Relaxed structures from a DFT study of these cases:
- Al on Ga's site with added H near the interface of amorphous HfO2 on amorphous InGa3Zn2O8
- Al on Ga's site near the interface of amorphous HfO2 on amorphous InGa3Zn2O8

They can include metastable forms and reference structures, such as a clean host or a free molecule. Learned potentials proposed many of the starting structures, and made any amorphous part.

A periodic cell (AlGa29Hf40In10O160Zn20, charge -1, net moment 1 μB), relaxed in HSE06:
260
Lattice="11 0 0 0 11 0 0 0 25.96" pbc="T T T"
Ga 0.855 4.845 0.177
O 0.638 1.34 0.383
Ga 1.806 9.351 0.557
O 4.284 10.986 0.649
O 4.507 5.743 0.709
O 0.542 8.035 0.794
O 10.264 5.836 0.934
O 3.449 8.459 0.897
Zn 4.76 1.888 0.995
In 9.74 2.436 1.102
O 7.698 9.964 1.294
Zn 7.288 0.852 1.703
O 1.825 5.5 1.657
O 7.178 5.858 1.703
Zn 7.074 7.968 1.79
In 9.768 9.812 1.843
O 1.017 10.354 1.932
Ga 1.394 1.284 2.141
O 6.221 2.613 2.13
Zn 5.717 4.571 2.106
Ga 4.493 9.774 2.09
O 3.145 2.023 2.178
Ga 0.506 6.765 2.253
O 9.029 7.79 2.337
O 0.58 3.022 2.39
In 3.462 6.764 2.448
O 9.336 0.858 2.47
O 8.885 3.722 2.539
Ga 8.891 5.607 2.533
Zn 2.622 3.84 2.699
O 5.214 8.076 2.853
O 5.759 0.046 2.979
O 1.712 7.848 3.128
O 4.225 4.918 3.362
O 10.592 5.784 3.536
O 3.322 10.165 3.455
Zn 7.56 2.842 3.631
Zn 4.034 1.002 3.709
Ga 1.493 9.65 3.73
Ga 0.164 4.064 3.89
O 10.296 9.638 3.981
O 1.168 0.748 4.069
O 8.186 6.057 4.287
In 10.084 0.789 4.514
In 9.047 7.959 4.505
Ga 6.737 10.65 4.465
O 1.899 4.276 4.555
Ga 5.435 7.879 4.712
O 7.089 8.883 4.667
O 8.012 0.977 4.93
O 3.464 6.901 4.88
O 10.241 2.965 5.035
O 6.587 3.583 5.071
Ga 3.459 5.058 5.163
O 3.685 1.956 5.28
Ga 7.218 5.197 5.547
O 1.608 9.295 5.585
O 5.898 6.441 5.716
O 5.873 0.223 5.985
In 1.905 1.244 6.028
Ga 2.756 8.022 6.136
Zn 5.067 2.912 6.166
O 4.569 8.689 6.342
O 9.725 7.904 6.471
O 10.806 0.329 6.565
Zn 0.014 9.325 6.697
Ga 7.445 1.102 6.762
Ga 10.453 3.405 6.803
O 4.071 4.534 6.842
Ga 4.738 10.371 7.121
O 1.06 2.655 7.318
O 7.945 5.188 7.266
O 10.55 5.159 7.269
O 3.029 0.007 7.403
Zn 5.661 7.231 7.42
O 6.322 2.328 7.569
O 9.096 2.336 7.582
Ga 9.139 6.598 7.629
O 2.049 7.423 7.721
O 8.304 10.77 7.796
Ga 9.912 0.657 8.207
O 7.406 7.639 8.246
Zn 0.934 5.879 8.284
O 5.778 10.387 8.623
In 7.698 3.619 8.674
O 0.415 9.804 8.676
Ga 4.218 4.674 8.779
O 4.559 6.653 8.904
Ga 7.457 9.412 8.853
Ga 2.203 10.348 8.918
Zn 1.771 2.665 9.035
Zn 5.489 1.531 9.176
O 3.773 2.88 9.17
O 10.181 6.83 9.265
Ga 2.862 7.394 9.452
O 6.022 4.628 9.597
O 2.373 5.472 9.612
O 3.462 9.184 9.598
O 1.965 0.794 9.998
O 9.903 1.007 10.047
Ga 10.729 8.667 10.006
O 7.192 2.069 10.086
O 8.963 9.316 10.123
In 6.367 6.638 10.196
O 8.868 4.233 10.443
O 6.446 8.826 10.495
O 1.347 7.843 10.607
O 1.058 3.191 10.745
Al 9.554 5.86 10.674
Ga 4.885 9.885 10.669
O 4.87 0.709 10.79
Ga 8.303 0.941 11.014
Zn 0.479 0.462 11.143
In 3.356 2 11.197
O 8.218 6.841 11.161
Ga 1.808 4.825 11.401
Zn 7.233 3.502 11.539
O 3.501 4.023 11.708
O 10.929 5.402 11.675
Ga 7.981 8.787 11.671
O 5.116 6.671 11.87
O 0.102 9.621 11.86
In 10.26 3.164 12.01
O 7.722 10.684 12.216
O 4.53 9.387 12.388
O 8.353 2.118 12.497
Ga 4.718 5.06 12.51
Ga 1.142 8.066 12.492
O 0.004 1.319 12.841
O 2.099 6.347 12.819
O 2.839 0.987 12.934
O 6.203 4.1 12.973
Zn 5.697 8.068 13.184
O 1.274 3.772 13.318
O 10.608 7.463 13.445
O 7.602 8.239 13.357
Zn 10.389 10.423 13.468
Zn 3.46 10.245 13.622
O 9.707 4.213 13.798
Hf 0.233 5.558 13.85
Hf 7.429 0.806 14.08
Hf 1.585 2.005 14.076
O 2.127 8.636 14.058
O 4.288 5.25 14.361
Zn 8.925 7.498 14.531
O 5.747 2.023 14.713
Hf 3.177 6.931 14.698
O 8.923 10.683 14.735
Hf 5.712 4.014 15.036
O 4.922 7.942 14.968
O 0.504 10.745 15.08
O 8.501 2.135 15.327
O 1.646 5.697 15.348
O 6.129 10.618 15.275
O 3.061 2.481 15.49
O 3.3 10.6 15.526
O 7.304 5.052 15.586
O 10.064 5.956 15.61
O 0.455 2.154 15.757
Hf 9.118 4.1 15.787
Hf 9.957 0.84 16.103
Hf 4.612 0.991 16.108
Hf 1.585 9.449 16.146
O 7.954 7.903 16.155
Hf 6.16 8.856 16.429
O 2.711 7.668 16.598
O 10.998 8.106 16.721
O 5.408 3.928 17.031
O 10.95 4.101 17.03
Hf 1.836 2.98 17.145
Hf 0.67 6.194 17.064
O 5.481 7.169 17.547
O 10.08 10.38 17.509
O 5.943 1.188 17.619
O 8.439 4.266 17.702
Hf 9.13 8.487 17.746
Hf 6.838 5.603 17.802
O 9.532 1.827 17.881
O 3.495 1.864 17.88
O 4.938 9.688 17.929
O 7.475 9.675 17.917
O 2.159 10.085 17.891
O 2.164 4.824 17.997
Hf 3.681 8.065 18.434
O 1.053 1.77 18.555
O 8.233 6.83 18.672
Hf 5.274 2.822 18.804
Hf 10.055 3.638 18.885
O 10.749 5.75 18.896
O 1.656 7.506 18.988
Hf 6.399 10.92 19.222
Hf 10.067 0.415 19.255
Hf 2.663 0.491 19.312
O 6.073 4.742 19.419
O 10.129 8.417 19.547
O 3.827 6.428 19.662
O 6.907 2.079 19.802
Hf 1.772 5.616 19.91
O 4.616 0.921 19.984
O 3.257 9.402 20.091
O 8.358 10.796 20.117
O 8.849 4.507 20.247
O 0.774 10.768 20.161
O 0.723 3.893 20.31
O 4.184 3.429 20.431
Hf 9.454 6.486 20.431
O 9.867 2.074 20.455
Hf 0.96 8.757 20.511
O 6.139 9.744 20.942
O 2.351 1.6 21.128
Hf 4.725 5.312 21.179
Hf 7.594 3.259 21.28
O 0.405 6.778 21.259
O 8.056 7.678 21.31
Hf 0.552 2.296 21.533
O 2.646 5.581 21.736
Hf 8.107 9.618 21.805
Hf 4.364 9.042 21.865
O 10.27 9.472 21.925
Hf 4.198 2.001 21.999
O 6.623 4.901 21.971
O 5.285 7.175 21.999
O 2.276 8.425 22.141
O 9.122 5.698 22.448
O 6.213 2.143 22.499
O 4.215 10.958 22.519
O 8.68 2.818 22.929
O 4.228 3.965 22.895
Hf 7.231 6.669 22.933
O 0.454 3.471 23.126
Hf 1.624 6.753 23.07
O 0.42 0.931 23.232
O 7.203 8.695 23.479
O 8.672 10.742 23.484
Hf 10.663 10.141 23.738
Hf 9.636 4.382 23.87
O 0.318 8.192 23.95
O 3.152 1.703 24.012
O 4.274 8.921 24.007
Hf 7.089 2.202 24.403
O 3.104 6.361 24.388
O 0.303 5.783 24.499
O 5.79 5.963 24.451
Hf 3.915 10.856 24.556
O 6.072 0.302 24.676
Hf 1.257 2.18 24.666
O 8.484 6.557 24.706
Hf 4.135 4.485 24.781
O 8.006 3.935 25.037
O 1.917 10.282 24.953
Hf 7.496 9.948 25.139
O 5.404 2.998 25.389
Hf 10.188 7.353 25.388
Hf 4.632 7.454 25.355
O 10.658 3.492 25.525
O 2.317 3.825 25.45
O 9.601 9.399 25.493
Zn 7.201 5.494 25.803
O 8.208 1.298 25.873
O 6.292 8.376 25.954

A periodic cell (AlGa29HHf40In10O160Zn20, charge +1), relaxed in r2SCAN:
261
Lattice="11 0 0 0 11 0 0 0 25.96" pbc="T T T"
O 6.276 8.389 0.011
Ga 0.862 4.844 0.186
O 0.632 1.328 0.379
Ga 1.804 9.359 0.553
O 4.512 5.734 0.734
O 4.269 10.979 0.663
O 0.488 8.088 0.849
O 3.435 8.447 0.911
Zn 4.766 1.877 0.981
O 10.271 5.835 0.951
In 9.743 2.423 1.091
O 7.699 9.951 1.323
Zn 7.284 0.841 1.71
O 1.823 5.501 1.679
O 7.176 5.846 1.707
Zn 7.07 7.957 1.781
In 9.791 9.792 1.822
O 1.056 10.368 1.954
Ga 1.408 1.28 2.131
O 6.215 2.611 2.135
Zn 5.695 4.565 2.06
Ga 4.488 9.758 2.091
O 3.16 2.013 2.187
Ga 0.504 6.771 2.273
O 9.014 7.766 2.345
O 0.594 3.015 2.39
O 9.345 0.844 2.47
Ga 8.893 5.605 2.523
In 3.462 6.748 2.454
O 8.911 3.715 2.556
Zn 2.62 3.827 2.7
O 5.217 8.056 2.862
O 5.767 0.041 2.976
O 1.713 7.842 3.164
O 4.233 4.878 3.38
O 3.351 10.142 3.5
Zn 7.543 2.873 3.6
O 10.589 5.789 3.565
Zn 4.051 0.993 3.703
Ga 1.51 9.646 3.747
Ga 0.154 4.056 3.883
O 10.31 9.621 3.989
O 1.177 0.735 4.091
O 8.174 6.03 4.295
In 10.085 0.776 4.498
In 9.054 7.935 4.492
Ga 6.742 10.615 4.453
O 1.889 4.231 4.582
Ga 5.432 7.846 4.711
O 7.085 8.852 4.706
O 8.022 0.927 4.938
O 3.448 6.86 4.893
O 10.242 2.942 5.035
O 6.625 3.518 5.115
Ga 3.458 5.015 5.168
O 3.688 1.937 5.282
Ga 7.211 5.166 5.545
O 1.615 9.291 5.619
O 5.871 6.392 5.716
O 5.859 0.209 5.964
In 1.9 1.239 6.031
Ga 2.734 7.978 6.142
Zn 5.066 2.878 6.157
O 4.552 8.651 6.349
O 9.723 7.898 6.466
O 10.799 0.308 6.584
Ga 7.434 1.083 6.741
Zn 0.003 9.313 6.692
Ga 10.456 3.382 6.797
O 4.066 4.486 6.859
Ga 4.72 10.349 7.082
O 1.058 2.636 7.342
O 10.538 5.132 7.284
O 7.929 5.177 7.276
Zn 5.648 7.205 7.407
O 3.026 10.998 7.422
O 6.301 2.294 7.571
O 9.085 2.315 7.565
Ga 9.117 6.597 7.607
O 2.03 7.373 7.742
O 8.276 10.755 7.811
Ga 9.891 0.644 8.206
O 7.381 7.627 8.238
Zn 0.951 5.797 8.275
O 5.725 10.341 8.611
In 7.694 3.583 8.655
O 0.413 9.778 8.695
Ga 4.224 4.621 8.779
O 4.547 6.613 8.887
Ga 7.417 9.396 8.854
Ga 2.195 10.331 8.924
Zn 1.766 2.646 9.062
Zn 5.495 1.446 9.15
O 3.768 2.834 9.198
O 10.12 6.848 9.234
Ga 2.85 7.329 9.467
O 6.025 4.582 9.615
O 2.372 5.429 9.654
O 3.379 9.126 9.68
O 1.984 0.792 10.004
O 9.895 0.983 10.043
Ga 10.678 8.684 10.02
O 7.195 2.019 10.054
O 8.924 9.316 10.147
In 6.316 6.62 10.194
O 8.885 4.207 10.453
O 6.415 8.803 10.499
Al 9.458 5.861 10.599
O 0.916 3.231 10.688
O 1.228 7.713 10.662
Ga 4.849 9.825 10.703
O 4.936 0.647 10.805
Ga 8.285 0.88 11.011
Zn 0.492 0.476 11.133
H 0.535 6.504 11.11
In 3.428 1.919 11.229
O 8.158 6.822 11.166
Zn 7.146 3.445 11.486
Ga 1.855 4.669 11.471
O 0.011 5.682 11.497
O 3.549 3.944 11.741
Ga 7.94 8.762 11.704
O 5.027 6.686 11.844
O 0.128 9.645 11.864
In 10.162 3.11 12.004
O 7.706 10.64 12.232
O 4.489 9.363 12.426
O 8.283 2.09 12.478
Ga 4.71 5.071 12.535
Ga 1.153 8.148 12.579
O 10.936 1.304 12.799
O 2.769 0.944 12.932
O 6.239 4.155 12.93
O 2.104 6.364 12.856
O 1.225 3.787 13.206
Zn 5.668 8.037 13.206
O 7.574 8.186 13.387
O 10.598 7.494 13.457
Zn 10.372 10.438 13.478
O 9.693 4.317 13.684
Zn 3.487 10.254 13.693
Hf 0.256 5.604 13.87
Hf 7.389 0.794 14.092
Hf 1.496 1.98 14.071
O 2.116 8.668 14.118
O 4.324 5.258 14.386
Zn 8.878 7.403 14.565
O 5.696 2.041 14.663
Hf 3.185 6.934 14.743
O 8.935 10.69 14.742
Hf 5.813 4.041 15.01
O 4.911 7.964 14.985
O 0.596 10.937 15.056
O 8.424 2.157 15.301
O 6.119 10.63 15.268
O 1.658 5.654 15.372
O 2.928 2.432 15.475
O 7.399 5.079 15.539
O 0.22 2.392 15.621
O 10.097 5.952 15.598
O 3.328 10.587 15.578
Hf 9.207 4.067 15.791
Hf 9.931 0.897 16.093
Hf 4.592 1.042 16.108
O 7.932 7.871 16.185
Hf 1.539 9.509 16.18
Hf 6.163 8.883 16.451
O 2.67 7.684 16.613
O 10.989 8.127 16.686
O 5.436 3.938 16.977
Hf 1.807 3.046 17.133
O 10.981 4.168 17.1
Hf 0.715 6.246 17.107
O 5.468 7.19 17.537
O 10.189 10.407 17.462
O 5.937 1.215 17.598
O 8.466 4.296 17.665
Hf 9.145 8.521 17.74
Hf 6.874 5.662 17.771
O 3.496 1.931 17.874
O 9.492 1.853 17.864
O 7.525 9.753 17.874
O 2.178 10.092 17.909
O 2.212 4.856 18.018
O 4.972 9.703 17.974
Hf 3.677 8.098 18.448
O 1.03 1.77 18.466
O 8.246 6.872 18.679
Hf 5.285 2.873 18.78
Hf 10.044 3.667 18.906
O 10.753 5.796 18.914
O 1.645 7.528 18.985
Hf 10.067 0.426 19.233
Hf 6.407 10.958 19.221
Hf 2.676 0.531 19.306
O 6.071 4.804 19.37
O 10.136 8.478 19.537
O 3.831 6.487 19.687
O 6.918 2.115 19.779
Hf 1.776 5.637 19.935
O 4.625 0.949 19.976
O 3.243 9.439 20.103
O 8.364 10.822 20.119
O 8.835 4.546 20.247
O 0.773 10.82 20.165
O 0.73 3.9 20.297
O 9.864 2.094 20.438
O 4.207 3.459 20.422
Hf 9.46 6.52 20.447
Hf 0.969 8.799 20.524
O 6.141 9.769 20.936
O 2.357 1.639 21.106
Hf 4.742 5.339 21.172
Hf 7.611 3.26 21.284
O 0.407 6.808 21.27
O 8.056 7.704 21.317
Hf 0.547 2.297 21.535
O 2.656 5.594 21.75
Hf 8.101 9.646 21.811
Hf 4.367 9.058 21.866
O 10.278 9.485 21.933
Hf 4.209 2.022 21.991
O 6.638 4.911 21.96
O 5.296 7.192 22.017
O 2.28 8.447 22.157
O 6.226 2.143 22.494
O 9.136 5.722 22.465
O 4.218 10.975 22.515
O 8.709 2.812 22.925
O 4.243 3.977 22.894
Hf 7.234 6.686 22.942
O 0.474 3.486 23.123
Hf 1.627 6.769 23.081
O 0.43 0.939 23.224
O 7.192 8.715 23.489
O 8.667 10.77 23.493
Hf 10.663 10.156 23.747
Hf 9.652 4.382 23.865
O 3.164 1.723 24.013
O 0.324 8.206 23.974
O 4.273 8.929 24.014
Hf 7.103 2.197 24.401
O 3.097 6.358 24.408
O 0.306 5.792 24.514
O 5.789 5.963 24.461
Hf 3.918 10.868 24.554
O 6.064 0.312 24.691
Hf 1.266 2.18 24.664
O 8.466 6.591 24.733
Hf 4.139 4.476 24.781
O 8.017 3.936 25.037
O 1.912 10.295 24.951
Hf 7.49 9.954 25.15
O 5.419 2.997 25.4
Hf 10.182 7.356 25.396
Hf 4.626 7.456 25.351
O 10.665 3.494 25.524
O 2.326 3.822 25.474
O 9.592 9.415 25.503
Zn 7.197 5.487 25.804
O 8.204 1.286 25.889

A periodic cell (AlGa29HHf40In10O160Zn20, charge +1), relaxed in r2SCAN:
261
Lattice="11 0 0 0 11 0 0 0 25.96" pbc="T T T"
O 6.354 8.336 0.005
Ga 0.896 4.829 0.207
O 0.662 1.306 0.357
Ga 1.85 9.32 0.548
O 4.559 5.707 0.728
O 4.307 10.962 0.669
O 0.587 8.006 0.821
O 3.494 8.424 0.909
Zn 4.8 1.863 0.987
O 10.297 5.807 0.97
In 9.768 2.411 1.085
O 7.71 9.937 1.34
Zn 7.306 0.83 1.714
O 1.861 5.477 1.701
O 7.218 5.832 1.712
Zn 7.114 7.938 1.794
In 9.807 9.795 1.834
O 1.069 10.334 1.934
Ga 1.431 1.259 2.109
O 6.25 2.59 2.147
Zn 5.744 4.545 2.076
Ga 4.525 9.739 2.094
O 3.185 1.991 2.179
Ga 0.539 6.75 2.287
O 9.07 7.76 2.339
O 0.624 2.998 2.378
O 9.374 0.837 2.474
Ga 8.931 5.578 2.529
In 3.498 6.732 2.45
O 8.942 3.691 2.567
Zn 2.659 3.803 2.704
O 5.259 8.04 2.859
O 5.789 0.024 2.978
O 1.74 7.832 3.172
O 4.27 4.859 3.378
O 3.373 10.123 3.491
Zn 7.586 2.832 3.619
O 10.621 5.77 3.578
Zn 4.076 0.972 3.698
Ga 1.529 9.639 3.735
Ga 0.188 4.034 3.878
O 10.329 9.614 3.997
O 1.196 0.716 4.069
O 8.202 6.026 4.291
In 10.105 0.766 4.501
In 9.092 7.921 4.498
Ga 6.769 10.604 4.452
O 1.922 4.22 4.579
Ga 5.472 7.837 4.705
O 7.122 8.843 4.705
O 8.032 0.94 4.922
O 3.486 6.851 4.871
O 10.28 2.922 5.033
O 6.658 3.513 5.116
Ga 3.49 5.007 5.162
O 3.706 1.929 5.266
Ga 7.245 5.16 5.545
O 1.637 9.296 5.607
O 5.892 6.375 5.703
O 5.866 0.209 5.946
In 1.919 1.224 6.009
Zn 5.086 2.87 6.138
Ga 2.768 7.986 6.1
O 4.585 8.648 6.338
O 9.733 7.893 6.484
O 10.813 0.295 6.575
Ga 7.425 1.099 6.729
Zn 0.031 9.297 6.695
Ga 10.486 3.37 6.797
O 4.08 4.466 6.858
Ga 4.737 10.35 7.074
O 1.098 2.63 7.321
O 10.531 5.127 7.266
O 7.924 5.199 7.291
Zn 5.672 7.184 7.394
O 3.039 10.991 7.414
O 9.092 2.32 7.542
O 6.299 2.303 7.57
Ga 9.124 6.604 7.643
O 2.075 7.364 7.693
O 8.262 10.748 7.765
Ga 9.871 0.638 8.168
Zn 0.984 5.79 8.182
O 7.36 7.634 8.269
O 5.722 10.381 8.614
In 7.715 3.589 8.65
O 0.455 9.744 8.681
Ga 4.237 4.592 8.774
O 4.574 6.574 8.867
Ga 7.392 9.418 8.855
Ga 2.224 10.306 8.92
Zn 1.825 2.542 9.037
Zn 5.479 1.44 9.168
O 3.801 2.816 9.252
O 10.139 6.852 9.257
Ga 2.908 7.307 9.406
O 6.031 4.569 9.637
O 2.347 5.402 9.581
O 3.416 9.104 9.671
O 2.074 0.747 10.03
O 9.896 0.922 9.991
O 7.199 2.008 10.017
Ga 10.652 8.704 9.999
O 8.891 9.287 10.097
In 6.326 6.617 10.207
O 8.852 4.23 10.452
O 6.382 8.835 10.539
O 0.786 3.086 10.584
O 1.295 7.725 10.585
Al 9.525 5.859 10.66
Ga 4.803 9.837 10.779
O 4.968 0.666 10.88
H 0.918 6.847 10.851
Ga 8.308 0.926 10.983
Zn 0.528 0.577 11.103
O 8.177 6.821 11.176
In 3.457 1.943 11.336
Ga 1.635 4.551 11.297
Zn 7.051 3.481 11.436
O 0.045 5.615 11.547
O 3.357 4.015 11.744
Ga 7.933 8.707 11.686
O 4.962 6.756 11.797
O 0.088 9.619 11.797
In 10.065 3.171 12.079
O 7.962 10.607 12.229
O 8.155 2.119 12.473
Ga 4.529 5.17 12.506
O 4.396 9.451 12.511
O 10.783 1.258 12.721
O 6.036 4.164 12.829
Ga 1.034 8.285 12.772
O 2.613 1.025 12.974
O 2.041 6.658 12.981
Zn 9.903 10.519 13.149
O 1.037 3.77 13.168
Zn 5.585 8.08 13.217
O 7.49 8.209 13.39
O 10.46 7.53 13.476
O 9.478 4.516 13.607
Hf 0.229 5.637 13.826
Zn 3.415 10.374 13.807
Hf 7.237 0.841 14.087
Hf 1.27 1.943 14.174
O 1.981 8.872 14.293
O 5.478 1.984 14.408
O 4.26 5.363 14.372
Zn 8.809 7.433 14.576
O 8.827 10.682 14.746
Hf 3.121 7.067 14.792
Hf 5.664 3.994 14.899
O 4.872 8.076 15.015
O 0.559 0.2 15.223
O 10.572 2.534 15.213
O 1.652 5.702 15.332
O 6.052 10.689 15.326
O 8.066 2.137 15.36
O 2.569 2.498 15.594
O 7.203 5.003 15.592
O 10.118 5.882 15.616
Hf 9.169 4.024 15.661
O 3.26 10.749 15.694
Hf 9.754 0.905 16.063
Hf 4.614 1.174 16.142
O 7.896 7.759 16.266
Hf 1.425 9.664 16.292
Hf 6.156 8.93 16.492
O 5.005 3.355 16.662
O 2.61 7.735 16.673
O 10.964 8.112 16.681
O 0.163 4.036 17.076
Hf 0.737 6.231 17.062
Hf 1.988 3.122 17.394
O 10.338 10.423 17.444
O 5.458 7.216 17.509
O 5.979 1.144 17.635
O 8.623 4.415 17.564
Hf 7.063 5.846 17.611
Hf 9.217 8.559 17.762
O 7.614 9.824 17.81
O 9.453 1.843 17.866
O 3.508 1.829 18.006
O 2.219 10.055 18.022
O 2.322 5.005 18.055
O 5.045 9.669 18.083
Hf 3.687 8.11 18.47
O 1.006 1.762 18.553
Hf 5.368 2.844 18.731
O 8.314 6.947 18.722
Hf 10.09 3.656 18.832
O 6.113 4.726 18.891
O 10.796 5.799 18.877
O 1.681 7.58 19.077
Hf 10.159 0.456 19.223
Hf 6.484 10.953 19.262
Hf 2.744 0.479 19.407
O 10.187 8.525 19.549
O 6.996 2.106 19.785
O 3.877 6.512 19.757
Hf 1.792 5.697 19.958
O 4.712 0.936 20.055
O 8.451 10.805 20.128
O 0.788 3.913 20.246
O 8.857 4.543 20.166
O 3.302 9.459 20.174
O 0.816 10.856 20.264
O 9.881 2.121 20.449
O 4.372 3.487 20.416
Hf 9.506 6.488 20.44
Hf 0.996 8.826 20.587
O 6.22 9.756 20.987
O 2.433 1.702 21.128
Hf 7.718 3.236 21.276
Hf 4.703 5.349 21.253
O 0.421 6.81 21.301
O 8.131 7.688 21.33
Hf 0.595 2.321 21.515
O 6.666 4.915 21.81
O 2.655 5.565 21.788
Hf 8.183 9.633 21.829
Hf 4.431 9.058 21.895
Hf 4.298 2.019 21.985
O 10.339 9.473 21.979
O 5.346 7.185 22.067
O 2.326 8.431 22.201
O 9.15 5.637 22.416
O 6.3 2.151 22.504
O 4.261 10.977 22.537
O 4.282 3.976 22.911
Hf 7.282 6.652 22.916
O 8.754 2.8 22.966
O 0.504 3.492 23.113
Hf 1.653 6.764 23.119
O 0.482 0.936 23.214
O 7.295 8.669 23.514
O 8.722 10.761 23.522
Hf 10.722 10.161 23.786
Hf 9.673 4.391 23.902
O 3.208 1.722 24.045
O 0.343 8.192 23.997
O 4.336 8.928 24.037
Hf 7.157 2.169 24.41
O 5.846 5.923 24.45
O 3.148 6.347 24.414
O 0.344 5.781 24.539
Hf 3.95 10.867 24.569
O 6.107 0.288 24.695
Hf 1.301 2.185 24.651
O 8.55 6.472 24.692
Hf 4.178 4.45 24.813
O 1.946 10.262 24.949
O 8.06 3.888 25.094
Hf 7.533 9.937 25.163
Hf 4.689 7.434 25.343
O 5.461 2.973 25.409
Hf 10.211 7.341 25.421
O 10.707 3.481 25.529
O 2.36 3.817 25.49
O 9.636 9.396 25.547
Zn 7.233 5.461 25.81
O 8.248 1.242 25.9
